Relaxed structures: Pnnm Bi2O2S(110) on P-4m2 AlInP2(001) [zincblende (100)]

2 cells of Bi2O2S(110) on 6 of AlInP2(001), with [001] along [010]; the film is strained by +4.3% and −4.3% in the plane and +0.4% along its normal. The learned potential PET-MAD placed the film on the substrate, for up to three pairs of terminations. DFT then relaxed up to 6 Å on each side of the interface, with the rest of the substrate held and the rest of the film rigid, and the same atoms of each slab alone.

The interface (24 Al, 48 Bi, 24 In, 48 O, 48 P and 24 S atoms), relaxed in r2SCAN+rVV10:
216
Lattice="0 7.9992 0 -11.9988 -3.9996 0 0 0 57.6" pbc="T T F"
In -8.003 0.006 6.898
In -0.004 0.006 6.898
In -4.003 4.006 6.898
P -8.001 -2.346 7.2
P -4.001 1.654 7.2
P -8.001 2.36 7.2
P -0.002 2.36 7.2
P -0.002 5.654 7.2
P -4.002 6.36 7.2
Al -10 -1.999 8.561
Al -6.002 -2 8.558
Al -10.002 1.999 8.558
Al -6.001 2.001 8.561
Al -2.003 1.999 8.558
Al -2.001 6 8.561
P -9.98 -0.001 9.88
P -6.015 0.001 9.878
P -1.981 -0.001 9.88
P -10.015 4.001 9.878
P -5.98 3.999 9.88
P -2.015 4.001 9.878
In -7.999 0 11.423
In -4 0 11.423
In 0 0 11.423
In -7.999 4 11.423
In -4 4 11.423
In 0 4 11.423
P -7.999 -2 12.973
P -7.999 2 12.973
P -4 2 12.973
P 0 2 12.973
P -4 5.999 12.973
P 0 5.999 12.973
Al -9.999 -2 14.267
Al -5.999 -2 14.267
Al -9.999 2 14.267
Al -5.999 2 14.267
Al -2 2 14.267
Al -2 5.999 14.267
P -9.999 0 15.562
P -5.999 0 15.562
P -2 0 15.562
P -9.999 4 15.562
P -5.999 4 15.562
P -2 4 15.562
In -7.999 0 17.111
In -4 0 17.111
In 0 0 17.111
In -7.999 4 17.111
In -4 4 17.111
In 0 4 17.111
P -7.999 -2 18.661
P -7.999 2 18.661
P -4 2 18.661
P 0 2 18.661
P -4 5.999 18.661
P 0 5.999 18.661
Al -9.999 -2 19.955
Al -5.999 -2 19.955
Al -9.999 2 19.955
Al -5.999 2 19.955
Al -2 2 19.955
Al -2 5.999 19.955
P -9.999 0 21.25
P -5.999 0 21.25
P -2 0 21.25
P -9.999 4 21.25
P -5.999 4 21.25
P -2 4 21.25
In -7.999 0.005 22.81
In -3.986 -0.009 22.786
In -7.999 4.008 22.783
In -3.993 3.99 22.814
In -0.016 3.994 22.786
In -0.005 7.991 22.816
P -3.944 1.968 24.334
P -0.036 2.015 24.333
P -3.962 6.01 24.334
P -0.063 5.969 24.339
P -7.998 -2.011 24.387
P -8.004 2.029 24.383
Al -5.899 1.994 25.647
Al -10.087 -1.99 25.664
Al -10.11 2.014 25.656
Al -1.984 1.965 25.717
Al -5.91 6.018 25.662
Al -2.02 5.984 25.728
In -8.006 3.975 26.635
P -9.717 0.026 26.968
P -6.324 0.02 26.965
P -10.374 4.014 27.017
P -5.634 4.003 27.017
P -1.794 -0.035 27.085
P -2.227 3.953 27.061
In -11.925 0.002 27.97
In -4.124 0.031 27.956
Bi -8.202 0.171 29.592
O -9.399 2.023 29.84
Bi -7.977 4.176 29.847
O -9.287 -1.967 29.887
O -3.654 -0.047 30.033
Bi -2.315 2.323 29.951
Bi -2.174 6.29 30.025
O -3.335 4.136 30.343
S -0.191 3.898 30.496
S -6.389 1.955 31.011
S -6.349 -2.114 31.076
S -0.5 -0.011 31.107
O -9.119 0.057 31.708
O -9.098 4.043 31.727
Bi -10.206 -1.901 31.799
Bi -10.237 2.112 31.781
O -3.021 2.025 31.996
O -3.035 6.157 32.051
Bi -4.175 0.176 32.321
Bi -4.149 4.182 32.318
Bi -7.431 0.24 33.216
Bi -7.351 4.228 33.293
O -8.648 -1.959 33.555
O -8.667 2.059 33.558
Bi -1.341 2.136 33.781
Bi -1.336 6.224 33.765
O -2.519 4.071 33.904
O -2.587 0.09 33.99
S -11.349 0.006 34.646
S -5.422 1.927 34.683
S -5.44 5.946 34.706
S -11.399 4.034 34.772
O -8.201 0.08 35.378
O -8.201 4.08 35.378
Bi -9.38 -1.884 35.634
Bi -9.38 2.115 35.634
O -2.055 2.083 35.847
O -2.055 6.082 35.847
Bi -3.17 0.156 36.301
Bi -3.17 4.156 36.301
Bi -6.471 0.147 36.755
Bi -6.471 4.147 36.755
O -7.597 -1.923 37.222
O -7.597 2.077 37.222
Bi -0.259 2.136 37.433
Bi -0.259 6.136 37.433
O -1.448 0.086 37.695
O -1.448 4.086 37.695
S -10.258 0.05 38.389
S -4.255 1.998 38.392
S -10.258 4.05 38.389
S -4.255 5.997 38.392
O -7.057 0.08 39.073
O -7.057 4.08 39.073
Bi -8.236 -1.884 39.328
Bi -8.236 2.116 39.328
O -0.911 2.082 39.541
O -0.911 6.082 39.541
Bi -2.026 0.156 39.995
Bi -2.026 4.155 39.995
Bi -5.327 0.147 40.449
Bi -5.327 4.147 40.449
O -6.453 -1.923 40.917
O -6.453 2.077 40.917
Bi -11.114 -1.864 41.128
Bi -11.114 2.136 41.128
O -0.304 0.086 41.39
O -0.304 4.086 41.39
S -9.114 0.05 42.084
S -3.111 1.998 42.087
S -9.114 4.05 42.084
S -3.111 5.997 42.087
O -5.913 0.08 42.767
O -5.913 4.08 42.767
Bi -7.092 -1.884 43.022
Bi -7.092 2.115 43.022
O -11.766 -1.917 43.236
O -11.766 2.083 43.236
Bi -0.882 0.156 43.69
Bi -0.882 4.155 43.69
Bi -4.183 0.148 44.143
Bi -4.183 4.147 44.143
O -5.309 2.077 44.611
O -5.309 6.076 44.611
Bi -9.969 -1.864 44.822
Bi -9.969 2.136 44.822
O -11.159 0.086 45.084
O -11.159 4.086 45.084
S -7.97 0.05 45.778
S -1.967 1.998 45.781
S -7.97 4.05 45.778
S -1.967 5.997 45.781
O -4.8 0.076 46.51
O -4.8 4.075 46.51
Bi -6.03 -1.832 46.692
Bi -6.03 2.167 46.692
O -10.716 -1.913 46.881
O -10.716 2.086 46.881
Bi -11.981 -3.7 47.178
Bi -11.981 0.3 47.178
Bi -3.22 0.144 48.151
Bi -3.22 4.144 48.151
O -4.339 2.077 48.421
O -4.339 6.076 48.421
Bi -9.065 -1.789 48.702
Bi -9.065 2.21 48.702
O -10.303 0.08 48.803
O -10.303 4.08 48.803
S -6.994 -0.074 49.455
S -0.968 1.914 49.46
S -6.994 3.926 49.455
S -0.968 5.913 49.46
O -3.938 0.07 50.214
O -3.938 4.07 50.214
Bi -5.128 -1.696 50.413
Bi -5.128 2.304 50.413
Bi -11.256 -3.61 50.699
O -9.933 -1.924 50.655
Bi -11.256 0.39 50.699
O -9.933 2.075 50.655

The strained slab of Pnnm Bi2O2S(110) alone (48 Bi, 48 O and 24 S atoms), relaxed in r2SCAN+rVV10:
120
Lattice="0 7.9992 0 -11.9988 -3.9996 0 0 0 34.56" pbc="T T F"
O -9.451 -1.964 6.849
Bi -8.131 0.34 6.805
O -9.453 2.036 6.847
Bi -8.131 4.338 6.805
Bi -2.264 2.273 7.1
Bi -2.264 6.272 7.099
O -3.45 0.049 7.297
O -3.45 4.049 7.297
S -6.435 -2.108 8.028
S -0.408 -0.096 8.046
S -6.434 1.891 8.028
S -0.407 3.903 8.046
O -9.095 0.048 8.694
O -9.094 4.048 8.694
Bi -10.307 -1.825 8.797
Bi -10.307 2.175 8.796
O -3.051 2.058 9.088
O -3.051 6.057 9.088
Bi -4.155 0.128 9.348
Bi -4.155 4.128 9.348
Bi -7.406 0.271 10.341
Bi -7.406 4.27 10.341
O -8.679 -1.945 10.621
O -8.68 2.055 10.621
Bi -1.337 2.193 10.833
Bi -1.337 6.193 10.833
O -2.579 0.057 10.997
O -2.579 4.056 10.997
S -5.481 1.938 11.735
S -5.481 5.938 11.735
S -11.395 -0.003 11.794
S -11.395 3.997 11.793
O -8.221 0.076 12.437
O -8.221 4.075 12.437
Bi -9.4 -1.888 12.692
Bi -9.4 2.111 12.692
O -2.075 2.078 12.905
O -2.075 6.078 12.905
Bi -3.19 0.152 13.359
Bi -3.19 4.151 13.359
Bi -6.491 0.143 13.813
Bi -6.491 4.143 13.813
O -7.616 -1.927 14.28
O -7.616 2.072 14.28
Bi -0.279 2.132 14.492
Bi -0.279 6.131 14.492
O -1.468 0.082 14.753
O -1.468 4.082 14.753
S -10.278 0.046 15.447
S -10.278 4.045 15.447
S -4.275 1.993 15.45
S -4.275 5.993 15.45
O -7.077 0.076 16.131
O -7.077 4.075 16.131
Bi -8.256 -1.888 16.386
Bi -8.256 2.111 16.386
O -0.931 2.078 16.6
O -0.931 6.078 16.6
Bi -2.046 0.152 17.054
Bi -2.046 4.151 17.054
Bi -5.346 0.143 17.507
Bi -5.346 4.143 17.507
O -6.472 -1.927 17.975
O -6.472 2.072 17.975
Bi -11.133 -1.868 18.186
Bi -11.133 2.132 18.186
O -0.324 0.082 18.448
O -0.324 4.082 18.448
S -9.133 0.046 19.142
S -3.131 1.993 19.145
S -9.133 4.045 19.142
S -3.131 5.993 19.145
O -5.932 0.076 19.825
O -5.932 4.075 19.825
Bi -7.112 -1.888 20.081
Bi -7.112 2.111 20.081
O -11.785 -1.921 20.294
O -11.785 2.078 20.294
Bi -0.901 0.152 20.748
Bi -0.901 4.151 20.748
Bi -4.202 0.143 21.202
Bi -4.202 4.143 21.202
O -5.328 2.072 21.669
O -5.328 6.072 21.669
Bi -9.989 -1.868 21.88
Bi -9.989 2.132 21.88
O -11.179 0.082 22.142
O -11.179 4.082 22.142
S -7.989 0.046 22.836
S -1.986 1.993 22.839
S -7.989 4.045 22.836
S -1.986 5.993 22.839
O -4.819 0.072 23.569
O -4.819 4.071 23.569
Bi -6.05 -1.836 23.75
Bi -6.05 2.163 23.75
O -10.736 -1.918 23.939
O -10.736 2.082 23.939
Bi -0.001 0.296 24.236
Bi -0.001 4.295 24.236
Bi -3.24 0.14 25.209
Bi -3.24 4.14 25.209
O -4.358 2.072 25.48
O -4.358 6.072 25.48
Bi -9.085 -1.794 25.761
Bi -9.085 2.206 25.761
O -10.322 0.076 25.861
O -10.322 4.075 25.861
S -7.013 -0.078 26.513
S -0.987 1.91 26.518
S -7.013 3.921 26.513
S -0.987 5.909 26.518
O -3.958 0.066 27.272
O -3.958 4.066 27.272
Bi -5.147 -1.7 27.471
Bi -5.147 2.3 27.471
O -9.953 -1.929 27.713
O -9.953 2.071 27.713
Bi -11.275 -3.614 27.757
Bi -11.275 0.386 27.757
